Crystal record: Ba2Ca2SiGeO8 (Pm)

Ba2Ca2SiGeO8 was derived from BaCaGeS4 (P21/m; itself a constructed crystal) by replacing 50% of the Ge by Si in an ordered pattern, then replacing S by O.

Our DFT code relaxed the cell in HSE06, with our DFT code's soft PAW datasets, plane waves to 420 eV, Gaussian smearing of 0.02 eV, and energies, forces and stresses corrected to twice the k-points along each axis by r2SCAN's change. That geometry also served for G0W0@r2SCAN (VASP).

Computing times, on virtual CPUs of a shared AMD EPYC server
Method | k-points | One run
HSE06 (our DFT code) | 3×3×2 | 68 s on 1 CPU
r2SCAN (our DFT code) | 5×5×4 | 77 s on 1 CPU
r2SCAN+rVV10 (VASP) | 5×5×4 | not given
DD-RSH-CAM (VASP) | 3×3×2 | not given
G0W0@r2SCAN (VASP) | 2×2×2 | not given
evGW0@r2SCAN (VASP) | 2×2×2 | not given
One run is the wall time to compute the 14-atom cell from scratch, at fixed geometry with those k-points, plus any analysis of its bands, orbitals and charges, which differs between methods. One run of DD-RSH-CAM (VASP) leaves out the run for its permittivity. Semilocal runs correct the energies, forces and stresses of HSE06 (our DFT code) for a coarse k-mesh, and a single run's time leaves them out.

The G0W0@r2SCAN gap is rough, as its basis and k-mesh aren't fully converged. The HSE06 k-mesh is coarse, which can put its gap about 0.05 eV off.

data_Ba2Ca2SiGeO8
_symmetry_space_group_name_H-M 'Pm'
_symmetry_Int_Tables_number 6
_cell_length_a 5.643
_cell_length_b 5.823
_cell_length_c 7.06
_cell_angle_alpha 90
_cell_angle_beta 108.06
_cell_angle_gamma 90
loop_
_atom_site_label
_atom_site_fract_x
_atom_site_fract_y
_atom_site_fract_z
O1 0.9261 0 0.6781
O2 0.0591 0.5 0.331
O3 0.9351 0 0.0549
O4 0.0591 0.5 0.9297
O5 0.457 0.2663 0.2209
O6 0.5596 0.22 0.7849
Ca1 0.3033 0 0.9617
Ca2 0.697 0.5 0.0335
Si1 0.7524 0 0.8263
Ge1 0.2489 0.5 0.1749
Ba1 0.2012 0 0.4266
Ba2 0.7846 0.5 0.5718

Band gap (eV): HSE06 gives 5.78, G0W0@r2SCAN gives 6.31
Formation energy (eV/atom): HSE06 gives −2.814
Volume per atom (Å³): HSE06 gives 15.76

In HSE06 the gap is direct. The self-consistent evGW0@r2SCAN in the program VASP gives a band gap of 6.59 eV. GAM typically makes a semiconductor's gap 0.7 eV too narrow. GAM in the program VASP disagrees on the band gap, giving 3.95 eV. LDA in the program GPAW disagrees on the band gap, giving 3.97 eV.

At 0 K, HSE06 finds no imaginary vibration at the zone centre, though PBEsol in our DFT code finds a vibration that is very soft or unstable.